Relaxed structures from a DFT study of interstitial C at the coincidence interface of tetragonal MoSi2(110) with Ta-terminated WC-type TaN(0001)

They can include metastable forms and reference structures, such as a clean host or a free molecule. Learned potentials proposed many of the starting structures, and made any amorphous part.

A periodic cell (CMo24N27Si48Ta36), relaxed in r2SCAN with the first 30 atoms held:
136
Lattice="9.0347 0 0 4.4959 7.8367 0 -0.1181 0.2051 24.6637" pbc="T T T"
Si 6.396 1.415 0.064
Si 6.456 6.654 0.063
N 3.025 5.264 20.648
N 9.002 5.301 20.585
N 1.533 2.676 20.651
N 4.552 2.669 20.668
N 7.564 2.652 20.658
N 6.036 5.262 20.691
N 4.522 7.891 20.704
N 7.547 7.896 20.689
N 10.575 7.888 20.663
Ta 10.449 4.485 22.004
Ta 9.118 1.787 22.111
Ta 3.07 1.867 22.112
Ta 4.491 4.326 22.139
Ta 7.537 4.374 22.051
Ta 9.072 7.039 22.062
Ta 12.073 6.965 22.113
Ta 6.097 1.79 22.206
Ta 6.049 6.993 22.217
Si 8.618 5.545 24.273
Si 1.763 1.58 24.407
Si 4.114 2.877 24.397
Si 8.509 3.006 24.384
Si 4.082 5.661 24.409
Si 10.723 6.897 24.375
Mo 4.014 0.326 24.519
Mo 8.524 0.362 24.508
Mo 10.94 4.186 24.495
Mo 6.291 4.3 24.497
Si 9.831 3.425 2.026
Si 3.031 4.721 2.047
Si 0.771 0.812 2.067
Si 5.267 0.793 2.137
Mo 3.041 2.106 2.08
Mo 7.564 2.133 2.082
Si 5.294 3.432 2.069
Si 7.553 4.729 2.058
Mo 5.271 6.034 2.099
Mo 9.811 6.024 2.054
Si 12.055 7.342 2.075
Si 7.563 7.352 2.138
Mo 8.686 0.181 4.337
Si 1.92 1.498 4.335
Si 4.145 2.784 4.332
Si 8.681 2.789 4.344
Mo 6.421 4.097 4.334
Mo 10.937 4.1 4.331
Si 8.692 5.404 4.328
Si 10.918 6.695 4.324
Mo 4.172 0.173 4.351
Si 6.444 1.496 4.351
Si 4.161 5.407 4.357
Si 6.392 6.699 4.354
Si 0.775 0.847 6.603
Si 5.28 0.847 6.617
Mo 3.036 2.157 6.601
Mo 7.558 2.152 6.595
Si 5.295 3.467 6.585
Si 9.832 3.473 6.605
Si 3.017 4.76 6.614
Si 7.53 4.76 6.586
Mo 5.282 6.079 6.604
Mo 9.802 6.081 6.587
Si 7.545 7.394 6.609
Si 12.078 7.393 6.596
Si 8.685 2.831 8.843
Mo 6.405 4.133 8.827
Si 8.698 5.459 8.802
Si 10.903 6.737 8.825
Mo 4.166 0.233 8.861
Mo 8.705 0.218 8.884
Si 1.924 1.547 8.908
Si 6.424 1.525 8.85
Si 4.153 2.84 8.893
Mo 10.933 4.144 8.858
Si 4.16 5.442 8.893
Si 6.412 6.75 8.881
Si 7.548 4.858 10.864
Mo 7.542 2.234 11.024
Si 12.004 7.442 10.979
Mo 3.028 2.327 11.132
Mo 5.318 6.077 11.109
Mo 9.762 6.092 11.078
Si 0.902 0.804 11.177
Si 5.196 0.811 11.167
Si 5.392 3.498 11.206
Si 9.72 3.516 11.195
Si 2.998 4.901 11.259
Si 7.551 7.444 11.395
C 7.526 0.776 12.528
Ta 7.534 4.447 13.399
Ta 5.989 1.897 13.47
Ta 9.11 1.873 13.452
Ta 4.457 4.369 13.524
Ta 10.621 4.368 13.534
Ta 12.09 6.804 13.461
Ta 3.044 1.636 13.625
Ta 5.98 7.002 13.579
Ta 9.086 7.016 13.566
N 7.545 2.649 14.913
N 6.028 5.251 14.945
N 9.051 5.252 14.938
N 1.555 2.622 15
N 4.505 2.63 15.013
N 3.029 5.2 15.041
N 4.527 7.842 14.982
N 7.532 7.82 15.04
N 10.538 7.85 14.986
Ta 7.543 4.378 16.346
Ta 3.033 1.759 16.424
Ta 6.044 1.764 16.37
Ta 9.057 1.764 16.364
Ta 4.534 4.367 16.395
Ta 10.554 4.367 16.382
Ta 6.027 6.987 16.412
Ta 9.045 6.989 16.397
Ta 12.052 6.991 16.372
N 1.52 2.64 17.821
N 4.549 2.641 17.837
N 7.547 2.641 17.798
N 3.028 5.258 17.819
N 6.037 5.256 17.82
N 9.039 5.252 17.797
N 4.521 7.871 17.822
N 7.528 7.864 17.842
N 10.555 7.878 17.815
Ta 9.062 1.781 19.243
Ta 7.538 4.396 19.218
Ta 10.548 4.398 19.22
Ta 9.039 7.014 19.233
Ta 12.059 7.005 19.247
Ta 3.035 1.781 19.266
Ta 6.056 1.781 19.26
Ta 4.536 4.397 19.26
Ta 6.031 7.008 19.281

A periodic cell (CMo24N27Si48Ta36), relaxed in r2SCAN with the first 30 atoms held:
136
Lattice="9.0347 0 0 4.4959 7.8367 0 -0.1181 0.2051 24.6637" pbc="T T T"
Si 6.396 1.415 0.064
Si 6.456 6.654 0.063
N 3.025 5.264 20.648
N 9.002 5.301 20.585
N 1.533 2.676 20.651
N 4.552 2.669 20.668
N 7.564 2.652 20.658
N 6.036 5.262 20.691
N 4.522 7.891 20.704
N 7.547 7.896 20.689
N 10.575 7.888 20.663
Ta 10.449 4.485 22.004
Ta 9.118 1.787 22.111
Ta 3.07 1.867 22.112
Ta 4.491 4.326 22.139
Ta 7.537 4.374 22.051
Ta 9.072 7.039 22.062
Ta 12.073 6.965 22.113
Ta 6.097 1.79 22.206
Ta 6.049 6.993 22.217
Si 8.618 5.545 24.273
Si 1.763 1.58 24.407
Si 4.114 2.877 24.397
Si 8.509 3.006 24.384
Si 4.082 5.661 24.409
Si 10.723 6.897 24.375
Mo 4.014 0.326 24.519
Mo 8.524 0.362 24.508
Mo 10.94 4.186 24.495
Mo 6.291 4.3 24.497
Si 9.805 3.415 2.02
Si 3.004 4.71 2.047
Mo 9.783 6.012 2.048
Si 0.745 0.802 2.065
Si 5.241 0.783 2.132
Mo 3.013 2.095 2.075
Mo 7.539 2.122 2.083
Si 5.267 3.421 2.062
Si 7.526 4.717 2.059
Mo 5.245 6.025 2.092
Si 7.537 7.342 2.136
Si 12.027 7.331 2.067
Mo 4.123 0.154 4.345
Mo 8.636 0.159 4.33
Si 1.87 1.478 4.323
Si 6.394 1.476 4.346
Si 4.096 2.764 4.328
Si 8.628 2.768 4.346
Mo 6.369 4.079 4.327
Mo 10.884 4.078 4.324
Si 4.11 5.386 4.341
Si 8.64 5.383 4.321
Si 6.345 6.68 4.346
Si 10.866 6.674 4.318
Si 0.703 0.822 6.584
Si 5.209 0.818 6.611
Mo 2.965 2.125 6.591
Mo 7.478 2.13 6.59
Si 5.226 3.437 6.581
Si 9.748 3.438 6.605
Si 2.934 4.725 6.59
Si 7.457 4.727 6.582
Mo 5.213 6.043 6.586
Mo 9.722 6.049 6.579
Si 7.478 7.366 6.604
Si 12 7.364 6.581
Mo 8.595 0.198 8.825
Mo 6.317 4.085 8.846
Mo 10.827 4.101 8.836
Si 4.047 5.4 8.812
Si 8.596 5.421 8.809
Si 6.32 6.715 8.838
Si 10.803 6.69 8.804
Mo 4.07 0.193 8.869
Si 1.814 1.507 8.897
Si 6.329 1.486 8.864
Si 4.044 2.796 8.863
Si 8.579 2.785 8.885
Si 7.437 4.798 10.94
Si 11.907 7.371 10.885
Mo 5.121 6.091 10.967
Mo 7.444 2.098 11.109
Mo 2.887 2.277 11.112
Si 5.219 3.317 11.097
Mo 9.675 6.03 11.086
Si 0.688 0.738 11.203
Si 9.624 3.467 11.249
Si 2.916 4.848 11.205
Si 5.184 0.748 11.291
Si 7.496 7.494 11.297
C 6.25 5.209 12.402
Ta 12.118 7.029 13.421
Ta 6.103 1.823 13.537
Ta 9.18 1.804 13.512
Ta 4.581 4.4 13.476
Ta 7.709 4.351 13.508
Ta 10.694 4.4 13.518
Ta 3.136 1.659 13.602
Ta 6.075 6.979 13.578
Ta 9.119 7.027 13.561
N 1.608 2.646 14.963
N 7.611 2.64 14.965
N 4.58 2.669 14.995
N 3.086 5.275 14.958
N 6.079 5.27 15.025
N 9.12 5.275 14.973
N 7.57 7.837 15.044
N 4.568 7.894 14.973
N 10.606 7.895 14.97
Ta 3.079 1.779 16.41
Ta 6.085 1.786 16.392
Ta 9.103 1.782 16.381
Ta 4.578 4.399 16.386
Ta 7.591 4.392 16.385
Ta 10.605 4.398 16.366
Ta 6.068 7.003 16.421
Ta 9.087 7.007 16.398
Ta 12.102 7.014 16.363
N 1.557 2.656 17.816
N 4.576 2.657 17.836
N 7.578 2.651 17.819
N 3.061 5.276 17.807
N 6.061 5.272 17.831
N 9.078 5.27 17.803
N 4.552 7.88 17.828
N 7.559 7.881 17.842
N 10.586 7.888 17.819
Ta 9.08 1.788 19.249
Ta 7.554 4.403 19.228
Ta 10.568 4.405 19.216
Ta 9.056 7.022 19.235
Ta 12.076 7.012 19.246
Ta 3.051 1.789 19.263
Ta 6.071 1.788 19.267
Ta 4.549 4.404 19.259
Ta 6.047 7.016 19.285

A periodic cell (CMo24N27Si48Ta36), relaxed in r2SCAN with the first 30 atoms held:
136
Lattice="9.0347 0 0 4.4959 7.8367 0 -0.1181 0.2051 24.6637" pbc="T T T"
Si 6.396 1.415 0.064
Si 6.456 6.654 0.063
N 3.025 5.264 20.648
N 9.002 5.301 20.585
N 1.533 2.676 20.651
N 4.552 2.669 20.668
N 7.564 2.652 20.658
N 6.036 5.262 20.691
N 4.522 7.891 20.704
N 7.547 7.896 20.689
N 10.575 7.888 20.663
Ta 10.449 4.485 22.004
Ta 9.118 1.787 22.111
Ta 3.07 1.867 22.112
Ta 4.491 4.326 22.139
Ta 7.537 4.374 22.051
Ta 9.072 7.039 22.062
Ta 12.073 6.965 22.113
Ta 6.097 1.79 22.206
Ta 6.049 6.993 22.217
Si 8.618 5.545 24.273
Si 1.763 1.58 24.407
Si 4.114 2.877 24.397
Si 8.509 3.006 24.384
Si 4.082 5.661 24.409
Si 10.723 6.897 24.375
Mo 4.014 0.326 24.519
Mo 8.524 0.362 24.508
Mo 10.94 4.186 24.495
Mo 6.291 4.3 24.497
Si 9.819 3.415 2.022
Si 3.018 4.709 2.047
Si 0.757 0.801 2.065
Si 5.254 0.782 2.132
Mo 3.027 2.095 2.08
Mo 7.552 2.123 2.085
Si 5.281 3.421 2.065
Si 7.539 4.717 2.057
Mo 5.258 6.023 2.097
Mo 9.798 6.013 2.054
Si 7.55 7.341 2.136
Si 12.042 7.331 2.069
Mo 4.147 0.152 4.349
Mo 8.661 0.159 4.336
Si 1.895 1.478 4.327
Si 6.421 1.474 4.346
Si 4.12 2.763 4.329
Si 8.656 2.768 4.344
Mo 6.395 4.076 4.335
Mo 10.912 4.077 4.332
Si 8.667 5.381 4.323
Si 6.367 6.677 4.347
Si 10.892 6.673 4.319
Si 4.136 5.385 4.351
Si 0.739 0.818 6.591
Si 5.245 0.814 6.61
Mo 2.999 2.124 6.603
Mo 7.523 2.122 6.596
Si 5.263 3.437 6.575
Si 9.793 3.436 6.609
Si 2.976 4.726 6.607
Si 7.494 4.727 6.587
Mo 5.246 6.048 6.605
Mo 9.764 6.047 6.583
Si 7.507 7.359 6.587
Si 12.041 7.359 6.586
Mo 4.12 0.192 8.842
Si 6.386 1.496 8.83
Mo 6.373 4.088 8.835
Si 8.65 5.421 8.803
Si 10.852 6.685 8.807
Mo 8.653 0.172 8.87
Si 1.866 1.496 8.911
Si 4.096 2.812 8.866
Si 8.637 2.78 8.876
Mo 10.878 4.099 8.863
Si 4.126 5.389 8.875
Si 6.372 6.707 8.876
Si 7.527 4.795 10.872
Si 12.054 7.212 10.887
Si 5.093 1.015 10.957
Mo 7.478 2.096 11.067
Mo 2.963 2.265 11.107
Mo 5.293 6.018 11.107
Mo 9.735 6.039 11.069
Si 0.767 0.738 11.243
Si 5.371 3.45 11.227
Si 9.647 3.476 11.231
Si 2.969 4.806 11.26
Si 7.524 7.424 11.426
C 6.24 0.102 12.101
Ta 7.558 4.425 13.401
Ta 6.073 1.801 13.524
Ta 9.144 1.852 13.502
Ta 4.465 4.379 13.509
Ta 10.667 4.364 13.518
Ta 12.147 7.013 13.49
Ta 3.088 1.632 13.606
Ta 6.007 7.014 13.603
Ta 9.125 7.008 13.574
N 7.563 2.651 14.923
N 6.052 5.268 14.946
N 9.077 5.272 14.937
N 1.574 2.644 14.992
N 4.557 2.647 14.984
N 3.058 5.275 14.977
N 7.563 7.822 15.04
N 4.545 7.887 14.995
N 10.587 7.887 15.001
Ta 7.563 4.394 16.348
Ta 3.058 1.774 16.414
Ta 6.066 1.785 16.391
Ta 9.079 1.785 16.383
Ta 4.558 4.389 16.381
Ta 10.577 4.393 16.368
Ta 6.053 7 16.418
Ta 9.068 7.001 16.401
Ta 12.078 7.014 16.386
N 1.54 2.654 17.816
N 4.562 2.656 17.833
N 7.563 2.655 17.809
N 3.044 5.271 17.81
N 6.051 5.266 17.818
N 9.057 5.263 17.794
N 4.54 7.883 17.832
N 7.544 7.878 17.841
N 10.569 7.889 17.825
Ta 9.072 1.789 19.25
Ta 7.547 4.402 19.219
Ta 10.559 4.404 19.217
Ta 9.048 7.02 19.236
Ta 3.044 1.789 19.264
Ta 6.063 1.788 19.266
Ta 4.542 4.403 19.257
Ta 6.04 7.014 19.284
Ta 12.068 7.011 19.252

A periodic cell (CMo24N27Si48Ta36), relaxed in r2SCAN with the first 30 atoms held:
136
Lattice="9.0347 0 0 4.4959 7.8367 0 -0.1181 0.2051 24.6637" pbc="T T T"
Si 6.396 1.415 0.064
Si 6.456 6.654 0.063
N 3.025 5.264 20.648
N 9.002 5.301 20.585
N 1.533 2.676 20.651
N 4.552 2.669 20.668
N 7.564 2.652 20.658
N 6.036 5.262 20.691
N 4.522 7.891 20.704
N 7.547 7.896 20.689
N 10.575 7.888 20.663
Ta 10.449 4.485 22.004
Ta 9.118 1.787 22.111
Ta 3.07 1.867 22.112
Ta 4.491 4.326 22.139
Ta 7.537 4.374 22.051
Ta 9.072 7.039 22.062
Ta 12.073 6.965 22.113
Ta 6.097 1.79 22.206
Ta 6.049 6.993 22.217
Si 8.618 5.545 24.273
Si 1.763 1.58 24.407
Si 4.114 2.877 24.397
Si 8.509 3.006 24.384
Si 4.082 5.661 24.409
Si 10.723 6.897 24.375
Mo 4.014 0.326 24.519
Mo 8.524 0.362 24.508
Mo 10.94 4.186 24.495
Mo 6.291 4.3 24.497
Si 9.852 3.413 2.022
Si 3.054 4.708 2.041
Mo 9.833 6.012 2.047
Si 0.793 0.801 2.062
Si 5.289 0.78 2.135
Mo 3.064 2.095 2.074
Mo 7.586 2.121 2.076
Si 5.316 3.421 2.068
Si 7.574 4.718 2.054
Mo 5.292 6.022 2.096
Si 7.585 7.339 2.134
Si 12.076 7.33 2.071
Mo 4.215 0.149 4.343
Mo 8.729 0.16 4.326
Si 1.964 1.476 4.325
Si 6.486 1.474 4.344
Si 4.189 2.762 4.327
Si 8.72 2.766 4.338
Mo 6.462 4.074 4.327
Mo 10.978 4.077 4.321
Si 4.205 5.384 4.349
Si 8.73 5.38 4.317
Si 6.436 6.676 4.348
Si 10.959 6.672 4.312
Si 0.841 0.816 6.58
Si 5.344 0.816 6.604
Mo 3.1 2.124 6.585
Mo 7.618 2.119 6.586
Si 5.361 3.435 6.597
Si 9.891 3.434 6.595
Si 3.08 4.722 6.589
Si 7.589 4.725 6.579
Mo 5.346 6.046 6.593
Mo 9.86 6.045 6.564
Si 7.61 7.363 6.61
Si 12.142 7.362 6.574
Si 10.997 6.695 8.74
Mo 8.787 0.174 8.844
Si 8.746 2.772 8.838
Mo 6.487 4.082 8.838
Mo 11.011 4.091 8.831
Si 8.761 5.411 8.793
Mo 4.244 0.191 8.851
Si 2.005 1.493 8.902
Si 6.501 1.489 8.872
Si 4.236 2.789 8.879
Si 4.25 5.389 8.872
Si 6.49 6.704 8.873
Mo 9.907 6.068 10.941
Si 12.111 7.357 10.88
Si 7.66 4.787 10.959
Mo 7.651 2.109 11.09
Mo 3.159 2.269 11.11
Si 9.889 3.348 11.08
Mo 5.404 6.017 11.108
Si 5.378 0.7 11.218
Si 5.491 3.431 11.234
Si 3.065 4.846 11.221
Si 0.884 0.753 11.274
Si 7.589 7.477 11.295
C 8.859 5.182 12.439
Ta 12.048 6.998 13.421
Ta 5.922 1.786 13.506
Ta 8.987 1.813 13.528
Ta 7.368 4.33 13.508
Ta 4.392 4.388 13.493
Ta 10.505 4.375 13.506
Ta 2.949 1.652 13.608
Ta 5.952 7 13.578
Ta 9.017 6.974 13.568
N 1.49 2.648 14.996
N 4.462 2.633 14.962
N 7.492 2.626 14.967
N 2.989 5.259 14.957
N 5.966 5.264 14.977
N 9.017 5.257 15.031
N 7.505 7.826 15.041
N 4.474 7.873 14.974
N 10.509 7.886 14.969
Ta 2.996 1.769 16.411
Ta 6.007 1.772 16.382
Ta 9.024 1.776 16.389
Ta 4.492 4.386 16.375
Ta 7.503 4.384 16.387
Ta 10.518 4.389 16.381
Ta 5.995 6.996 16.413
Ta 9.014 6.994 16.408
Ta 12.017 7.005 16.364
N 1.499 2.648 17.823
N 7.522 2.644 17.82
N 4.52 2.65 17.829
N 3.003 5.27 17.806
N 6.006 5.266 17.826
N 9.02 5.261 17.811
N 4.498 7.874 17.827
N 7.503 7.873 17.843
N 10.532 7.882 17.82
Ta 7.524 4.4 19.23
Ta 10.538 4.402 19.22
Ta 9.026 7.019 19.238
Ta 12.047 7.008 19.246
Ta 3.023 1.786 19.263
Ta 6.042 1.784 19.264
Ta 9.051 1.784 19.252
Ta 4.521 4.4 19.255
Ta 6.018 7.011 19.283

A periodic cell (CMo24N27Si48Ta36), relaxed in r2SCAN with the first 30 atoms held:
136
Lattice="9.0347 0 0 4.4959 7.8367 0 -0.1181 0.2051 24.6637" pbc="T T T"
Si 6.396 1.415 0.064
Si 6.456 6.654 0.063
N 3.025 5.264 20.648
N 9.002 5.301 20.585
N 1.533 2.676 20.651
N 4.552 2.669 20.668
N 7.564 2.652 20.658
N 6.036 5.262 20.691
N 4.522 7.891 20.704
N 7.547 7.896 20.689
N 10.575 7.888 20.663
Ta 10.449 4.485 22.004
Ta 9.118 1.787 22.111
Ta 3.07 1.867 22.112
Ta 4.491 4.326 22.139
Ta 7.537 4.374 22.051
Ta 9.072 7.039 22.062
Ta 12.073 6.965 22.113
Ta 6.097 1.79 22.206
Ta 6.049 6.993 22.217
Si 8.618 5.545 24.273
Si 1.763 1.58 24.407
Si 4.114 2.877 24.397
Si 8.509 3.006 24.384
Si 4.082 5.661 24.409
Si 10.723 6.897 24.375
Mo 4.014 0.326 24.519
Mo 8.524 0.362 24.508
Mo 10.94 4.186 24.495
Mo 6.291 4.3 24.497
Si 9.821 3.433 2.022
Si 3.021 4.729 2.044
Mo 9.801 6.031 2.048
Si 0.761 0.819 2.062
Si 5.257 0.801 2.133
Mo 3.031 2.114 2.074
Mo 7.555 2.14 2.078
Si 5.285 3.439 2.063
Si 7.543 4.736 2.056
Mo 5.261 6.042 2.093
Si 12.044 7.348 2.07
Si 7.552 7.359 2.135
Mo 4.153 0.186 4.343
Mo 8.665 0.195 4.325
Si 1.902 1.513 4.324
Si 6.424 1.51 4.345
Si 4.13 2.8 4.319
Si 8.661 2.803 4.338
Mo 6.403 4.112 4.325
Mo 10.918 4.113 4.324
Si 4.143 5.421 4.349
Si 8.673 5.417 4.323
Si 6.374 6.713 4.346
Si 10.897 6.708 4.317
Si 0.745 0.868 6.574
Si 5.254 0.865 6.611
Mo 3.012 2.179 6.582
Mo 7.527 2.174 6.582
Si 5.271 3.489 6.577
Si 9.802 3.494 6.597
Si 2.99 4.78 6.606
Si 7.505 4.781 6.582
Mo 5.256 6.101 6.588
Mo 9.774 6.099 6.581
Si 7.523 7.411 6.601
Si 12.041 7.408 6.574
Mo 8.664 0.239 8.829
Si 1.912 1.573 8.818
Si 6.372 1.551 8.842
Si 8.636 2.865 8.844
Mo 6.374 4.164 8.813
Si 8.667 5.486 8.813
Si 10.877 6.755 8.826
Mo 4.133 0.253 8.856
Si 4.124 2.861 8.888
Mo 10.905 4.172 8.851
Si 4.137 5.468 8.876
Si 6.378 6.775 8.866
Si 7.508 4.896 10.886
Si 0.767 0.987 10.95
Mo 7.455 2.24 10.995
Si 11.974 7.537 10.974
Mo 2.945 2.324 11.099
Mo 5.304 6.112 11.118
Mo 9.759 6.111 11.094
Si 5.19 0.837 11.212
Si 5.335 3.498 11.166
Si 9.649 3.523 11.231
Si 2.958 4.897 11.252
Si 7.514 7.505 11.393
C 4.591 7.761 12.357
Ta 7.556 4.373 13.403
Ta 9.095 1.724 13.483
Ta 6.069 1.806 13.49
Ta 4.445 4.336 13.497
Ta 10.633 4.324 13.522
Ta 12.06 6.936 13.507
Ta 3.083 1.631 13.601
Ta 9.09 6.989 13.569
Ta 6.043 6.943 13.654
N 7.578 2.61 14.92
N 9.063 5.231 14.942
N 1.548 2.598 14.976
N 4.548 2.624 14.985
N 3.043 5.229 14.979
N 6.047 5.217 14.973
N 4.539 7.845 15.035
N 10.575 7.85 14.982
N 7.552 7.81 15.058
Ta 3.047 1.748 16.411
Ta 6.06 1.757 16.38
Ta 9.071 1.756 16.385
Ta 4.547 4.362 16.381
Ta 7.556 4.365 16.352
Ta 10.561 4.36 16.366
Ta 6.043 6.975 16.442
Ta 9.059 6.976 16.399
Ta 12.068 6.985 16.394
N 1.534 2.635 17.818
N 4.556 2.636 17.831
N 7.555 2.635 17.81
N 6.043 5.243 17.826
N 9.05 5.244 17.796
N 3.037 5.251 17.812
N 4.531 7.865 17.841
N 7.54 7.863 17.848
N 10.563 7.873 17.824
Ta 7.543 4.392 19.221
Ta 10.555 4.394 19.216
Ta 9.045 7.012 19.235
Ta 3.041 1.779 19.263
Ta 6.061 1.779 19.263
Ta 9.068 1.779 19.251
Ta 4.539 4.393 19.258
Ta 6.037 7.005 19.289
Ta 12.064 7.001 19.253

A periodic cell (CMo24N27Si48Ta36), relaxed in r2SCAN with the first 30 atoms held:
136
Lattice="9.0347 0 0 4.4959 7.8367 0 -0.1181 0.2051 24.6637" pbc="T T T"
Si 6.396 1.415 0.064
Si 6.456 6.654 0.063
N 3.025 5.264 20.648
N 9.002 5.301 20.585
N 1.533 2.676 20.651
N 4.552 2.669 20.668
N 7.564 2.652 20.658
N 6.036 5.262 20.691
N 4.522 7.891 20.704
N 7.547 7.896 20.689
N 10.575 7.888 20.663
Ta 10.449 4.485 22.004
Ta 9.118 1.787 22.111
Ta 3.07 1.867 22.112
Ta 4.491 4.326 22.139
Ta 7.537 4.374 22.051
Ta 9.072 7.039 22.062
Ta 12.073 6.965 22.113
Ta 6.097 1.79 22.206
Ta 6.049 6.993 22.217
Si 8.618 5.545 24.273
Si 1.763 1.58 24.407
Si 4.114 2.877 24.397
Si 8.509 3.006 24.384
Si 4.082 5.661 24.409
Si 10.723 6.897 24.375
Mo 4.014 0.326 24.519
Mo 8.524 0.362 24.508
Mo 10.94 4.186 24.495
Mo 6.291 4.3 24.497
Si 9.847 3.4 2.023
Si 3.048 4.696 2.043
Mo 9.827 5.999 2.048
Si 0.786 0.788 2.065
Si 5.283 0.766 2.135
Mo 3.057 2.081 2.075
Mo 7.58 2.108 2.079
Si 5.31 3.408 2.067
Si 7.569 4.705 2.055
Mo 5.287 6.009 2.096
Si 7.579 7.326 2.137
Si 12.07 7.317 2.071
Mo 4.203 0.125 4.346
Mo 8.717 0.133 4.331
Si 1.952 1.45 4.327
Si 6.474 1.447 4.346
Si 4.177 2.736 4.328
Si 8.711 2.741 4.34
Mo 6.453 4.05 4.326
Mo 10.968 4.051 4.322
Si 4.194 5.359 4.35
Si 8.722 5.356 4.322
Si 10.948 6.647 4.318
Si 6.426 6.652 4.351
Si 0.825 0.777 6.585
Si 5.326 0.775 6.614
Mo 3.084 2.089 6.591
Mo 7.599 2.084 6.584
Si 5.346 3.397 6.578
Si 9.874 3.396 6.597
Si 3.062 4.689 6.588
Si 7.576 4.69 6.579
Mo 5.332 6.006 6.594
Mo 9.844 6.006 6.574
Si 7.593 7.326 6.617
Si 12.121 7.321 6.591
Mo 8.757 0.117 8.836
Si 8.726 2.708 8.834
Mo 6.478 4.043 8.825
Mo 10.987 4.05 8.838
Si 8.746 5.367 8.797
Si 10.956 6.636 8.796
Mo 4.23 0.129 8.868
Si 1.983 1.446 8.924
Si 6.486 1.43 8.862
Si 4.234 2.754 8.855
Si 4.226 5.348 8.865
Si 6.464 6.664 8.89
Si 7.592 4.746 10.904
Si 12.076 7.297 10.876
Mo 3.223 2.154 11.043
Si 9.748 3.476 11.036
Mo 7.615 2.036 11.066
Mo 5.353 5.973 11.118
Mo 9.831 5.981 11.084
Si 5.365 0.691 11.19
Si 5.47 3.375 11.208
Si 3.064 4.81 11.209
Si 0.836 0.755 11.309
Si 7.582 7.374 11.336
C 1.567 2.578 12.378
Ta 7.489 4.422 13.427
Ta 12.068 7.043 13.419
Ta 5.945 1.829 13.49
Ta 4.45 4.404 13.483
Ta 10.58 4.384 13.518
Ta 9.046 7.058 13.542
Ta 9.001 1.804 13.59
Ta 5.997 6.997 13.576
Ta 2.943 1.724 13.66
N 9.032 5.284 14.94
N 4.486 2.66 14.992
N 7.494 2.676 14.952
N 3.003 5.274 14.958
N 5.992 5.278 14.957
N 4.489 7.896 14.988
N 7.506 7.854 15.044
N 10.524 7.91 14.953
N 1.49 2.664 15.051
Ta 3.013 1.788 16.436
Ta 6.02 1.799 16.378
Ta 9.029 1.795 16.409
Ta 4.51 4.405 16.376
Ta 7.519 4.406 16.353
Ta 10.531 4.411 16.38
Ta 6.01 7.013 16.412
Ta 9.025 7.013 16.386
Ta 12.035 7.023 16.364
N 1.508 2.665 17.834
N 4.533 2.666 17.835
N 7.526 2.665 17.817
N 3.014 5.285 17.806
N 6.019 5.277 17.82
N 9.025 5.276 17.798
N 4.507 7.883 17.833
N 7.514 7.882 17.843
N 10.542 7.894 17.813
Ta 7.529 4.408 19.221
Ta 10.542 4.411 19.219
Ta 9.032 7.024 19.231
Ta 12.052 7.015 19.245
Ta 3.028 1.792 19.269
Ta 6.047 1.792 19.263
Ta 9.055 1.792 19.256
Ta 4.527 4.408 19.255
Ta 6.023 7.017 19.282
